Relaxed structures from a DFT study of Ag substituting for Si at the Σ11 (113)[1-10] symmetric tilt grain boundary in fluorite CoSi2

They can include metastable forms and reference structures, such as a clean host or a free molecule. Learned potentials proposed many of the starting structures, and made any amorphous part.

A slab (1 Ag, 60 Co and 119 Si atoms, net moment 2.2 μB), relaxed in r2SCAN with the first 26 atoms held:
180
Lattice="9.3966 6.233 0 -5.638 6.233 0 0 0 36.9" pbc="T T F"
Si 1.898 6.158 16.86
Si 3.777 12.391 16.86
Si -1.894 6.297 16.988
Si 5.623 6.297 16.988
Co -0.006 2.196 17.152
Co 1.874 8.429 17.152
Si -3.769 4.502 17.34
Si 3.748 4.502 17.34
Si -0.004 4.662 17.339
Si 1.875 10.895 17.339
Co -3.834 6.801 18.39
Co 3.683 6.801 18.39
Co 0.057 6.857 18.439
Co 7.574 6.857 18.439
Si -1.757 2.994 18.504
Si 1.75 2.966 18.503
Si 0.123 9.226 18.504
Si 3.63 9.199 18.503
Si -3.775 4.689 19.567
Si 3.742 4.689 19.567
Si 0.009 4.753 19.599
Si 1.889 10.986 19.599
Si -1.894 6.41 19.857
Si 5.624 6.41 19.857
Si 0.006 0.122 19.954
Si 1.886 6.355 19.954
Ag 1.59 9.517 6.124
Si -0.005 3.266 6.498
Co 0.006 5.515 6.856
Co 7.526 5.727 6.875
Si 7.631 7.964 7.241
Si 1.747 1.709 7.288
Si -0.021 7.752 7.295
Si 3.758 7.811 7.341
Si -1.838 6.118 7.985
Si 1.862 6.119 7.974
Si 5.59 6.097 7.967
Si -5.583 6.219 7.994
Co -1.931 8.374 8.302
Co 5.645 8.387 8.29
Co 1.889 8.403 8.362
Co -0.005 2.222 8.629
Si -3.771 4.389 8.716
Si 3.756 4.399 8.696
Si 0.002 4.448 8.813
Si 1.887 10.685 8.758
Si -1.945 2.736 9.632
Si -0.03 8.956 9.559
Si 3.773 8.971 9.595
Si 1.92 2.752 9.653
Co 5.616 4.984 9.944
Co 3.78 11.221 9.948
Co -1.929 5.012 9.951
Co 1.917 5.027 9.961
Si 5.631 7.268 10.341
Si -1.89 7.284 10.357
Si 1.877 7.29 10.367
Si -0.007 0.99 10.471
Si -0.008 5.581 11.13
Si 7.504 5.564 11.13
Si -3.767 5.57 11.186
Si 3.769 5.572 11.173
Co 1.895 1.591 11.631
Co -0.008 7.829 11.573
Co 3.762 7.83 11.584
Co 7.481 7.811 11.614
Si -1.898 3.87 11.976
Si 1.892 3.88 11.976
Si 5.629 3.869 11.967
Si 3.762 10.107 11.966
Si -0.014 2.161 12.803
Si -1.868 8.396 12.819
Si 1.873 8.393 12.787
Si 5.621 8.389 12.823
Co -0.006 4.467 13.117
Co 1.876 10.699 13.124
Co -3.766 4.446 13.182
Co 3.761 4.452 13.18
Si -3.765 6.709 13.628
Si 0.004 6.722 13.596
Si 3.75 6.72 13.602
Si 7.515 6.713 13.624
Si -1.876 5.027 14.347
Si 1.867 5.03 14.339
Si 5.642 5.026 14.347
Si 3.745 11.259 14.346
Co -0.006 1.047 14.879
Co -1.875 7.264 14.88
Co 1.875 7.28 14.872
Co 5.632 7.262 14.885
Si 3.764 3.313 15.136
Si -0.011 3.356 15.063
Si 5.639 9.544 15.138
Si 1.87 9.586 15.062
Si 1.948 1.595 16.058
Si -0.079 7.848 16.074
Si 3.822 7.827 16.057
Si 7.433 7.85 16.076
Co -1.857 3.929 16.399
Co 1.846 3.879 16.38
Co 5.661 3.929 16.4
Co 3.724 10.112 16.384
Co 1.869 4.016 20.518
Co -1.876 4.078 20.499
Co 5.641 4.078 20.499
Co 3.748 10.249 20.518
Si 1.879 1.738 20.76
Si -0.006 7.999 20.758
Si 3.758 7.971 20.759
Si 7.511 8 20.758
Si -0.013 3.453 21.746
Si 3.764 3.459 21.744
Si 1.867 9.687 21.746
Si 5.643 9.692 21.745
Co -0.004 1.18 21.95
Co -1.882 7.415 21.931
Co 1.876 7.413 21.95
Co 5.636 7.415 21.93
Si -1.888 5.171 22.521
Si 1.877 5.164 22.509
Si 5.63 5.171 22.52
Si 3.756 11.397 22.509
Si -3.758 6.849 23.203
Si 3.76 6.849 23.203
Si -0.006 6.862 23.22
Si 7.511 6.862 23.221
Co -3.765 4.594 23.724
Co -0.001 4.602 23.704
Co 3.753 4.593 23.724
Co 1.878 10.835 23.704
Si -0.01 2.302 24.013
Si -1.891 8.521 24.03
Si 1.87 8.535 24.013
Si 5.626 8.521 24.03
Si -1.874 4.028 24.89
Si 1.869 4.009 24.887
Si 5.643 4.028 24.89
Si 3.748 10.243 24.887
Co 1.843 1.705 25.225
Co 3.723 7.938 25.224
Co 0.012 7.976 25.238
Co 7.529 7.976 25.238
Si -3.77 5.705 25.711
Si 0.033 5.729 25.676
Si 3.747 5.705 25.711
Si 7.55 5.728 25.675
Si -1.886 7.408 26.418
Si 5.631 7.408 26.418
Si -0.024 1.167 26.505
Si 1.856 7.4 26.505
Co 1.842 5.126 26.946
Co -1.815 5.177 26.904
Co 5.702 5.177 26.904
Co 3.721 11.359 26.947
Si 1.808 2.824 27.176
Si -1.876 2.875 27.232
Si 0.004 9.108 27.232
Si 3.688 9.057 27.175
Si -3.681 4.613 28.012
Si 3.836 4.613 28.012
Si -0.068 4.551 28.167
Si 1.812 10.784 28.167
Co -1.944 8.599 28.337
Co 5.573 8.599 28.337
Co -0.043 2.299 28.575
Co 1.837 8.532 28.575
Si 0.01 0.061 28.933
Si -1.862 6.331 28.938
Si 1.89 6.294 28.933
Si 5.655 6.331 28.938
Co 1.913 3.967 29.229
Co 3.792 10.2 29.229
Si 1.911 1.695 29.65
Si -0.124 8.047 29.569
Si 7.393 8.047 29.569
Si 3.79 7.928 29.65
Co -3.761 5.688 29.964
Co 3.756 5.688 29.964
Si 3.923 3.505 30.415
Si 5.802 9.738 30.415

A slab (1 Ag, 60 Co and 119 Si atoms, net moment 1.2 μB), relaxed in r2SCAN with the first 26 atoms held:
180
Lattice="9.3966 6.233 0 -5.638 6.233 0 0 0 36.9" pbc="T T F"
Si 1.898 6.158 16.86
Si 3.777 12.391 16.86
Si -1.894 6.297 16.988
Si 5.623 6.297 16.988
Co -0.006 2.196 17.152
Co 1.874 8.429 17.152
Si -3.769 4.502 17.34
Si 3.748 4.502 17.34
Si -0.004 4.662 17.339
Si 1.875 10.895 17.339
Co -3.834 6.801 18.39
Co 3.683 6.801 18.39
Co 0.057 6.857 18.439
Co 7.574 6.857 18.439
Si -1.757 2.994 18.504
Si 1.75 2.966 18.503
Si 0.123 9.226 18.504
Si 3.63 9.199 18.503
Si -3.775 4.689 19.567
Si 3.742 4.689 19.567
Si 0.009 4.753 19.599
Si 1.889 10.986 19.599
Si -1.894 6.41 19.857
Si 5.624 6.41 19.857
Si 0.006 0.122 19.954
Si 1.886 6.355 19.954
Si -0.046 3.307 6.503
Si 1.833 9.54 6.502
Co 0.042 5.592 6.836
Co 7.56 5.592 6.836
Si 0.107 7.9 7.226
Si 7.625 7.9 7.226
Si 1.733 1.737 7.259
Si 3.613 7.97 7.258
Si -1.784 6.137 7.972
Si 5.734 6.137 7.972
Si -5.605 6.227 7.971
Si 1.913 6.227 7.971
Co -1.922 8.365 8.243
Co 5.595 8.365 8.243
Co -0.018 2.237 8.615
Co 1.861 8.469 8.615
Si -3.781 4.382 8.698
Si 3.736 4.382 8.698
Si 0.026 4.477 8.771
Si 1.906 10.71 8.771
Si -1.976 2.722 9.588
Si 1.93 2.734 9.623
Si -0.096 8.955 9.588
Si 3.81 8.967 9.623
Co -1.923 5.003 9.905
Co 1.917 5.003 9.946
Co 5.594 5.003 9.905
Co 3.797 11.236 9.946
Si -1.897 7.275 10.334
Si 5.62 7.275 10.334
Si -0.006 0.995 10.457
Si 1.873 7.228 10.457
Si -0.017 5.571 11.12
Si 7.501 5.571 11.12
Si -3.75 5.572 11.176
Si 3.768 5.572 11.176
Co 1.9 1.593 11.616
Co -0.039 7.818 11.599
Co 3.779 7.826 11.616
Co 7.478 7.818 11.598
Si -1.896 3.873 11.955
Si 1.89 3.88 11.966
Si 5.622 3.873 11.955
Si 3.769 10.113 11.966
Si -0.014 2.16 12.794
Si -1.883 8.397 12.834
Si 1.866 8.393 12.794
Si 5.634 8.397 12.834
Co -0.008 4.467 13.11
Co 1.871 10.7 13.11
Co -3.758 4.452 13.177
Co 3.759 4.452 13.177
Si -3.767 6.714 13.621
Si 0 6.715 13.613
Si 3.751 6.714 13.621
Si 7.517 6.715 13.613
Si -1.875 5.024 14.346
Si 1.865 5.026 14.338
Si 5.642 5.024 14.346
Si 3.744 11.259 14.338
Co -0.007 1.048 14.874
Co -1.88 7.261 14.885
Co 1.873 7.281 14.874
Co 5.638 7.261 14.885
Si 3.762 3.315 15.136
Si -0.011 3.357 15.059
Si 5.642 9.548 15.136
Si 1.868 9.59 15.059
Si 1.945 1.595 16.057
Si 3.825 7.828 16.057
Si -0.081 7.85 16.075
Si 7.436 7.85 16.075
Co -1.856 3.929 16.399
Co 1.845 3.879 16.38
Co 5.661 3.929 16.399
Co 3.724 10.113 16.38
Co 1.869 4.015 20.517
Co -1.876 4.078 20.498
Co 5.641 4.078 20.497
Co 3.748 10.249 20.518
Si 1.879 1.737 20.76
Si -0.008 7.999 20.757
Si 3.755 7.971 20.76
Si 7.513 7.999 20.758
Si -0.012 3.45 21.744
Si 3.765 3.459 21.745
Si 1.865 9.687 21.747
Si 5.644 9.69 21.74
Co -1.882 7.416 21.932
Co 5.636 7.414 21.926
Co -0.001 1.18 21.952
Co 1.872 7.414 21.951
Si -1.888 5.173 22.52
Si 1.879 5.165 22.509
Si 5.631 5.171 22.517
Si 3.752 11.397 22.51
Si 3.759 6.849 23.198
Si -3.756 6.853 23.216
Si -0.009 6.864 23.229
Si 7.511 6.858 23.214
Co -3.766 4.591 23.715
Co -0.001 4.6 23.699
Co 3.756 4.596 23.72
Co 1.871 10.834 23.709
Si 0 2.298 24.02
Si -1.888 8.523 24.031
Si 1.864 8.533 24.016
Si 5.627 8.52 24.023
Si -1.876 4.02 24.878
Si 1.871 4.01 24.878
Si 5.638 4.032 24.9
Si 3.748 10.246 24.878
Co 1.861 1.71 25.247
Co 3.726 7.936 25.215
Co 7.528 7.966 25.229
Co 0.003 7.985 25.253
Si -3.773 5.707 25.698
Si 0.027 5.732 25.669
Si 3.746 5.702 25.711
Si 7.536 5.722 25.685
Si 5.634 7.407 26.412
Si -0.023 1.172 26.497
Si -1.88 7.429 26.46
Si 1.862 7.4 26.486
Co 1.844 5.126 26.917
Co -1.825 5.181 26.882
Co 5.683 5.171 26.935
Co 3.722 11.368 26.936
Si 3.71 9.069 27.149
Si 1.827 2.827 27.183
Si -1.874 2.878 27.216
Si 0.015 9.113 27.248
Si -3.685 4.617 27.997
Si 3.803 4.611 28.028
Si -0.066 4.566 28.155
Si 1.822 10.778 28.154
Co 5.583 8.616 28.318
Co -1.901 8.577 28.43
Co 1.882 8.53 28.548
Co -0.049 2.303 28.557
Si 0.015 0.066 28.927
Si -1.876 6.286 28.922
Si 1.87 6.282 28.907
Si 5.66 6.361 28.936
Co 1.884 3.959 29.189
Co 3.793 10.199 29.215
Si -0.035 7.918 29.505
Si 3.807 7.927 29.633
Si 7.394 8.045 29.568
Si 1.88 1.689 29.668
Co -3.763 5.675 29.961
Co 3.751 5.729 29.961
Si 5.807 9.729 30.406
Ag 3.952 3.261 30.804

A slab (1 Ag, 60 Co and 119 Si atoms, net moment 2.7 μB), relaxed in r2SCAN with the first 26 atoms held:
180
Lattice="9.3966 6.233 0 -5.638 6.233 0 0 0 36.9" pbc="T T F"
Si 1.898 6.158 16.86
Si 3.777 12.391 16.86
Si -1.894 6.297 16.988
Si 5.623 6.297 16.988
Co -0.006 2.196 17.152
Co 1.874 8.429 17.152
Si -3.769 4.502 17.34
Si 3.748 4.502 17.34
Si -0.004 4.662 17.339
Si 1.875 10.895 17.339
Co -3.834 6.801 18.39
Co 3.683 6.801 18.39
Co 0.057 6.857 18.439
Co 7.574 6.857 18.439
Si -1.757 2.994 18.504
Si 1.75 2.966 18.503
Si 0.123 9.226 18.504
Si 3.63 9.199 18.503
Si -3.775 4.689 19.567
Si 3.742 4.689 19.567
Si 0.009 4.753 19.599
Si 1.889 10.986 19.599
Si -1.894 6.41 19.857
Si 5.624 6.41 19.857
Si 0.006 0.122 19.954
Si 1.886 6.355 19.954
Si -0.041 3.26 6.479
Ag 5.035 4.043 6.48
Si 1.964 9.544 6.481
Co 0.045 5.532 6.828
Co 7.508 5.544 6.84
Si 1.749 1.706 7.248
Si 0.1 7.823 7.21
Si 7.599 7.86 7.24
Si 3.67 7.923 7.272
Si 3.779 12.377 7.93
Si -1.773 6.143 7.962
Si 5.684 6.125 7.953
Si 1.898 6.179 7.961
Co -1.896 8.396 8.203
Co 5.603 8.372 8.278
Co 1.868 8.424 8.531
Co -0.009 2.166 8.575
Si -3.794 4.387 8.716
Si 3.746 4.394 8.735
Si 0.019 4.418 8.772
Si 1.901 10.682 8.803
Si -1.946 2.72 9.587
Si 1.928 2.729 9.6
Si -0.053 8.953 9.597
Si 3.781 8.965 9.626
Co -1.92 5.012 9.893
Co 1.917 5.003 9.94
Co 5.596 5.011 9.942
Co 3.783 11.232 9.97
Si -1.889 7.286 10.312
Si 1.87 7.244 10.438
Si 5.624 7.279 10.352
Si -0.007 0.99 10.455
Si -0.013 5.569 11.111
Si 7.499 5.578 11.135
Si -3.75 5.571 11.168
Si 3.761 5.576 11.193
Co 1.907 1.596 11.601
Co -0.039 7.815 11.596
Co 3.77 7.825 11.619
Co 7.487 7.827 11.606
Si -1.895 3.88 11.948
Si 1.892 3.878 11.962
Si 5.621 3.87 11.966
Si 3.765 10.109 11.975
Si -0.004 2.161 12.789
Si -1.88 8.394 12.832
Si 1.861 8.392 12.793
Si 5.634 8.394 12.829
Co -0.006 4.467 13.105
Co 1.871 10.698 13.123
Co 3.755 4.448 13.186
Co -3.757 4.452 13.175
Si -3.763 6.716 13.611
Si -0.001 6.716 13.612
Si 3.75 6.713 13.623
Si 7.517 6.717 13.614
Si -1.874 5.024 14.341
Si 1.862 5.026 14.338
Si 5.64 5.026 14.349
Si 3.747 11.26 14.34
Co -0.002 1.049 14.872
Co -1.881 7.259 14.885
Co 1.871 7.28 14.876
Co 5.637 7.263 14.887
Si 3.762 3.311 15.14
Si -0.01 3.357 15.057
Si 5.642 9.549 15.134
Si 1.869 9.587 15.063
Si 1.945 1.594 16.057
Si -0.082 7.849 16.075
Si 3.824 7.828 16.058
Si 7.438 7.851 16.072
Co -1.856 3.931 16.397
Co 1.844 3.88 16.381
Co 5.66 3.929 16.401
Co 3.725 10.113 16.381
Co 1.867 4.015 20.518
Co -1.875 4.078 20.5
Co 5.641 4.078 20.496
Co 3.748 10.249 20.519
Si 1.88 1.736 20.759
Si -0.008 7.999 20.758
Si 3.756 7.971 20.76
Si 7.515 8 20.758
Si -0.013 3.451 21.747
Si 3.764 3.456 21.742
Si 1.865 9.685 21.745
Si 5.645 9.692 21.741
Co -1.884 7.414 21.931
Co 1.871 7.413 21.949
Co 5.639 7.415 21.925
Co 0.001 1.181 21.956
Si -1.886 5.172 22.521
Si 1.877 5.164 22.51
Si 5.631 5.171 22.515
Si 3.754 11.398 22.51
Si 3.76 6.846 23.193
Si -3.755 6.854 23.223
Si -0.01 6.862 23.227
Si 7.513 6.858 23.217
Co -3.764 4.593 23.718
Co 0 4.598 23.706
Co 3.755 4.593 23.713
Co 1.872 10.833 23.707
Si 0.002 2.297 24.027
Si -1.891 8.521 24.03
Si 1.86 8.532 24.014
Si 5.629 8.52 24.022
Si -1.876 4.015 24.88
Si 1.876 4.007 24.88
Si 5.636 4.024 24.889
Si 3.748 10.244 24.873
Co 3.726 7.935 25.206
Co -0.004 7.978 25.249
Co 7.528 7.964 25.235
Co 1.866 1.712 25.258
Si -3.769 5.706 25.704
Si 0.034 5.728 25.68
Si 3.747 5.698 25.704
Si 7.536 5.718 25.684
Si 5.629 7.4 26.402
Si -0.024 1.171 26.5
Si -1.877 7.427 26.48
Si 1.866 7.394 26.469
Co 1.863 5.124 26.919
Co -1.819 5.174 26.886
Co 5.671 5.165 26.916
Co 3.722 11.363 26.933
Si 3.708 9.066 27.14
Si 1.831 2.817 27.205
Si -1.883 2.873 27.227
Si 0.01 9.108 27.238
Si 3.823 4.537 28.029
Si -3.688 4.599 27.996
Si 1.818 10.777 28.136
Si -0.065 4.556 28.165
Co 5.564 8.593 28.317
Co 1.884 8.524 28.524
Co -1.889 8.563 28.489
Co -0.058 2.294 28.569
Si 0.018 0.06 28.921
Si -1.894 6.279 28.924
Si 1.828 6.291 28.917
Si 5.672 6.346 28.901
Co 1.903 4.007 29.189
Co 3.781 10.187 29.209
Si -0.031 7.931 29.464
Si 1.894 1.688 29.633
Si 3.783 7.913 29.633
Si 7.378 8.042 29.581
Co -3.774 5.658 29.958
Co 3.742 5.652 30.025
Si 5.775 9.707 30.412

A slab (1 Ag, 60 Co and 119 Si atoms, net moment 1.3 μB), relaxed in r2SCAN with the first 26 atoms held:
180
Lattice="9.3966 6.233 0 -5.638 6.233 0 0 0 36.9" pbc="T T F"
Si 1.898 6.158 16.86
Si 3.777 12.391 16.86
Si -1.894 6.297 16.988
Si 5.623 6.297 16.988
Co -0.006 2.196 17.152
Co 1.874 8.429 17.152
Si -3.769 4.502 17.34
Si 3.748 4.502 17.34
Si -0.004 4.662 17.339
Si 1.875 10.895 17.339
Co -3.834 6.801 18.39
Co 3.683 6.801 18.39
Co 0.057 6.857 18.439
Co 7.574 6.857 18.439
Si -1.757 2.994 18.504
Si 1.75 2.966 18.503
Si 0.123 9.226 18.504
Si 3.63 9.199 18.503
Si -3.775 4.689 19.567
Si 3.742 4.689 19.567
Si 0.009 4.753 19.599
Si 1.889 10.986 19.599
Si -1.894 6.41 19.857
Si 5.624 6.41 19.857
Si 0.006 0.122 19.954
Si 1.886 6.355 19.954
Si -0.04 3.69 6.526
Si 1.788 10.054 6.47
Co -0.393 6.061 6.73
Co 7.322 6.072 7.073
Si 0.136 8.252 7.123
Si 3.681 8.357 7.163
Si 1.572 1.965 7.294
Si -1.658 2.099 7.253
Ag 2.314 6.199 7.577
Si -2.185 6.022 7.938
Si -0.032 0.324 8.003
Si 5.342 6.053 8.007
Co -1.909 8.246 8.186
Co 5.669 8.312 8.204
Co 1.891 8.662 8.45
Si 0.073 5.052 8.566
Si 3.758 4.316 8.714
Si -3.738 4.358 8.693
Co -0.021 2.852 8.832
Si 1.859 10.874 8.797
Si 2.062 2.677 9.637
Si -0.065 8.937 9.574
Si 3.815 9.022 9.585
Si -2.064 2.681 9.674
Co 3.854 11.355 9.844
Co 1.845 4.918 9.929
Co -1.775 4.902 9.951
Co 5.575 4.971 10.009
Si -1.844 7.203 10.326
Si 5.588 7.241 10.34
Si 1.877 7.282 10.326
Si -0.005 1.112 10.44
Si -3.683 5.549 11.139
Si 7.531 5.568 11.125
Si 0.04 5.596 11.171
Si 3.694 5.58 11.156
Co 1.936 1.563 11.599
Co -0.02 7.82 11.599
Co 7.462 7.79 11.625
Co 3.758 7.863 11.572
Si 3.774 10.16 11.911
Si -1.9 3.844 12.014
Si 1.899 3.862 11.982
Si 5.629 3.858 11.993
Si 0.006 2.137 12.799
Si -1.868 8.398 12.83
Si 1.871 8.391 12.779
Si 5.611 8.395 12.83
Co 0.003 4.443 13.121
Co 1.892 10.694 13.112
Co -3.768 4.459 13.162
Co 3.751 4.466 13.173
Si -3.759 6.712 13.621
Si 0.005 6.709 13.611
Si 3.75 6.732 13.591
Si 7.514 6.705 13.632
Si 1.869 5.028 14.348
Si 5.645 5.028 14.345
Si 3.753 11.261 14.342
Si -1.874 5.024 14.351
Co -0.005 1.046 14.875
Co -1.875 7.263 14.883
Co 1.876 7.278 14.869
Co 5.634 7.265 14.886
Si 3.763 3.318 15.133
Si -0.009 3.35 15.07
Si 1.87 9.586 15.057
Si 5.637 9.552 15.129
Si 1.949 1.596 16.057
Si -0.078 7.85 16.075
Si 3.823 7.827 16.056
Si 7.433 7.852 16.077
Co -1.858 3.929 16.398
Co 1.846 3.879 16.384
Co 5.662 3.931 16.396
Co 3.724 10.112 16.383
Co 1.869 4.015 20.518
Co -1.877 4.078 20.498
Co 5.641 4.079 20.499
Co 3.748 10.248 20.517
Si 1.878 1.738 20.759
Si -0.006 8 20.758
Si 3.758 7.97 20.759
Si 7.512 7.999 20.758
Si -0.013 3.453 21.746
Si 3.764 3.459 21.744
Si 1.866 9.686 21.745
Si 5.643 9.692 21.745
Co -0.004 1.18 21.95
Co -1.882 7.415 21.93
Co 1.876 7.413 21.95
Co 5.636 7.415 21.93
Si -1.888 5.171 22.52
Si 1.877 5.164 22.509
Si 5.63 5.171 22.52
Si 3.756 11.397 22.509
Si -3.757 6.849 23.203
Si 3.76 6.849 23.203
Si -0.007 6.862 23.22
Si 7.511 6.862 23.221
Co -3.765 4.594 23.724
Co -0.002 4.602 23.704
Co 3.752 4.593 23.724
Co 1.878 10.835 23.704
Si -0.01 2.302 24.013
Si -1.891 8.521 24.029
Si 1.87 8.535 24.013
Si 5.626 8.521 24.029
Si -1.874 4.028 24.89
Si 1.868 4.009 24.887
Si 5.643 4.028 24.89
Si 3.748 10.242 24.887
Co 1.843 1.705 25.224
Co 3.723 7.938 25.224
Co 0.012 7.976 25.238
Co 7.529 7.976 25.238
Si -3.77 5.705 25.711
Si 0.033 5.729 25.675
Si 3.747 5.705 25.711
Si 7.55 5.729 25.675
Si -1.886 7.407 26.417
Si 5.631 7.407 26.418
Si -0.024 1.167 26.505
Si 1.855 7.4 26.505
Co 1.841 5.125 26.946
Co -1.815 5.177 26.904
Co 5.702 5.177 26.904
Co 3.721 11.359 26.946
Si 1.808 2.824 27.175
Si -1.876 2.875 27.232
Si 0.004 9.108 27.232
Si 3.687 9.057 27.175
Si -3.681 4.613 28.012
Si 3.836 4.613 28.012
Si -0.068 4.551 28.167
Si 1.812 10.784 28.167
Co -1.944 8.599 28.337
Co 5.573 8.599 28.337
Co -0.043 2.299 28.575
Co 1.837 8.532 28.575
Si 0.01 0.061 28.933
Si -1.862 6.331 28.938
Si 1.89 6.294 28.933
Si 5.655 6.331 28.938
Co 1.912 3.967 29.229
Co 3.792 10.2 29.23
Si 1.911 1.695 29.65
Si 3.79 7.928 29.65
Si -0.124 8.047 29.569
Si 7.393 8.047 29.569
Co -3.762 5.688 29.964
Co 3.756 5.688 29.964
Si 3.922 3.505 30.415
Si 5.802 9.738 30.415

A slab (60 Co and 120 Si atoms, net moment 1.2 μB), relaxed in r2SCAN with the first 26 atoms held:
180
Lattice="9.3966 6.233 0 -5.638 6.233 0 0 0 36.9" pbc="T T F"
Si 1.898 6.158 16.86
Si 3.777 12.391 16.86
Si -1.894 6.297 16.988
Si 5.623 6.297 16.988
Co -0.006 2.196 17.152
Co 1.874 8.429 17.152
Si -3.769 4.502 17.34
Si 3.748 4.502 17.34
Si -0.004 4.662 17.339
Si 1.875 10.895 17.339
Co -3.834 6.801 18.39
Co 3.683 6.801 18.39
Co 0.057 6.857 18.439
Co 7.574 6.857 18.439
Si -1.757 2.994 18.504
Si 1.75 2.966 18.503
Si 0.123 9.226 18.504
Si 3.63 9.199 18.503
Si -3.775 4.689 19.567
Si 3.742 4.689 19.567
Si 0.009 4.753 19.599
Si 1.889 10.986 19.599
Si -1.894 6.41 19.857
Si 5.624 6.41 19.857
Si 0.006 0.122 19.954
Si 1.886 6.355 19.954
Si -0.108 3.685 6.527
Si 1.772 9.918 6.527
Co -0.199 6.074 6.887
Co 7.322 6.072 6.889
Si 1.551 1.972 7.247
Si -1.771 2.088 7.207
Si 3.43 8.204 7.247
Si 0.107 8.322 7.205
Si -0.06 0.337 7.933
Si -2.137 6.003 7.942
Si 5.384 6.003 7.943
Si 1.818 6.569 7.931
Co -1.983 8.253 8.194
Co 5.534 8.254 8.195
Si -3.75 4.349 8.64
Si 3.767 4.349 8.639
Si 0.049 4.881 8.673
Si 1.932 11.111 8.675
Co -0.13 2.68 8.761
Co 1.748 8.91 8.76
Si -2.153 2.646 9.648
Si 1.973 2.779 9.6
Si -0.274 8.877 9.647
Si 3.851 9.014 9.6
Co 1.962 5.113 9.823
Co 3.844 11.349 9.825
Co -1.827 4.864 9.959
Co 5.691 4.863 9.958
Si -1.921 7.173 10.326
Si 5.596 7.173 10.326
Si -0.019 1.098 10.424
Si 1.86 7.329 10.423
Si -3.721 5.568 11.148
Si 0.04 5.568 11.14
Si 3.795 5.568 11.146
Si 7.558 5.569 11.139
Co 1.902 1.618 11.573
Co -0.071 7.78 11.626
Co 7.446 7.78 11.626
Co 3.78 7.851 11.571
Si 1.91 3.923 11.917
Si 3.789 10.157 11.917
Si -1.895 3.834 12.014
Si 5.622 3.833 12.014
Si -0.017 2.144 12.796
Si -1.902 8.405 12.841
Si 1.862 8.377 12.796
Si 5.615 8.405 12.84
Co 0.016 4.447 13.105
Co 1.895 10.68 13.104
Co -3.763 4.472 13.165
Co 3.755 4.473 13.164
Si -3.765 6.73 13.601
Si -0.001 6.698 13.633
Si 3.752 6.731 13.6
Si 7.516 6.698 13.632
Si -1.869 5.025 14.346
Si 1.873 5.026 14.342
Si 5.648 5.025 14.345
Si 3.752 11.259 14.342
Co -0.006 1.046 14.872
Co -1.882 7.265 14.885
Co 1.873 7.279 14.872
Co 5.635 7.265 14.884
Si 3.759 3.322 15.13
Si -0.007 3.353 15.061
Si 1.873 9.586 15.061
Si 5.638 9.555 15.13
Si 1.946 1.595 16.06
Si 3.825 7.828 16.059
Si -0.083 7.851 16.079
Si 7.434 7.851 16.079
Co -1.856 3.93 16.395
Co 1.846 3.879 16.383
Co 5.661 3.93 16.394
Co 3.725 10.112 16.383
Co 1.869 4.015 20.517
Co -1.877 4.079 20.498
Co 5.641 4.079 20.498
Co 3.748 10.248 20.517
Si 1.878 1.737 20.759
Si -0.006 8 20.758
Si 3.758 7.97 20.759
Si 7.512 8 20.758
Si -0.013 3.454 21.746
Si 3.764 3.46 21.744
Si 1.866 9.687 21.745
Si 5.644 9.693 21.744
Co -0.004 1.181 21.95
Co -1.881 7.415 21.93
Co 1.876 7.414 21.95
Co 5.636 7.415 21.93
Si -1.888 5.171 22.52
Si 1.877 5.164 22.509
Si 5.629 5.171 22.52
Si 3.756 11.397 22.509
Si -3.758 6.849 23.203
Si 3.76 6.849 23.203
Si -0.007 6.862 23.221
Si 7.511 6.862 23.221
Co -3.765 4.594 23.724
Co -0.002 4.602 23.704
Co 3.752 4.594 23.724
Co 1.878 10.835 23.704
Si -0.01 2.302 24.013
Si -1.891 8.522 24.029
Si 1.869 8.536 24.013
Si 5.626 8.522 24.029
Si -1.874 4.028 24.89
Si 1.868 4.01 24.887
Si 5.643 4.028 24.89
Si 3.748 10.243 24.887
Co 1.843 1.706 25.224
Co 3.723 7.938 25.224
Co 0.012 7.977 25.238
Co 7.529 7.977 25.238
Si -3.77 5.706 25.711
Si 0.033 5.729 25.675
Si 3.747 5.706 25.711
Si 7.55 5.729 25.675
Si -1.886 7.408 26.418
Si 5.631 7.408 26.418
Si -0.024 1.168 26.505
Si 1.855 7.401 26.505
Co 1.841 5.126 26.946
Co -1.815 5.178 26.904
Co 5.702 5.178 26.904
Co 3.721 11.359 26.946
Si 1.808 2.825 27.175
Si -1.876 2.876 27.232
Si 0.003 9.109 27.232
Si 3.687 9.058 27.175
Si -3.681 4.614 28.012
Si 3.836 4.614 28.012
Si -0.068 4.552 28.167
Si 1.811 10.785 28.167
Co -1.945 8.6 28.337
Co 5.573 8.6 28.337
Co -0.043 2.3 28.575
Co 1.836 8.533 28.575
Si 0.01 0.061 28.933
Si -1.862 6.332 28.938
Si 1.89 6.295 28.933
Si 5.655 6.332 28.938
Co 1.912 3.968 29.229
Co 3.792 10.201 29.229
Si 1.911 1.696 29.65
Si 3.79 7.929 29.65
Si -0.124 8.048 29.569
Si 7.393 8.048 29.569
Co -3.762 5.689 29.964
Co 3.756 5.689 29.964
Si 3.922 3.506 30.415
Si 5.802 9.739 30.415
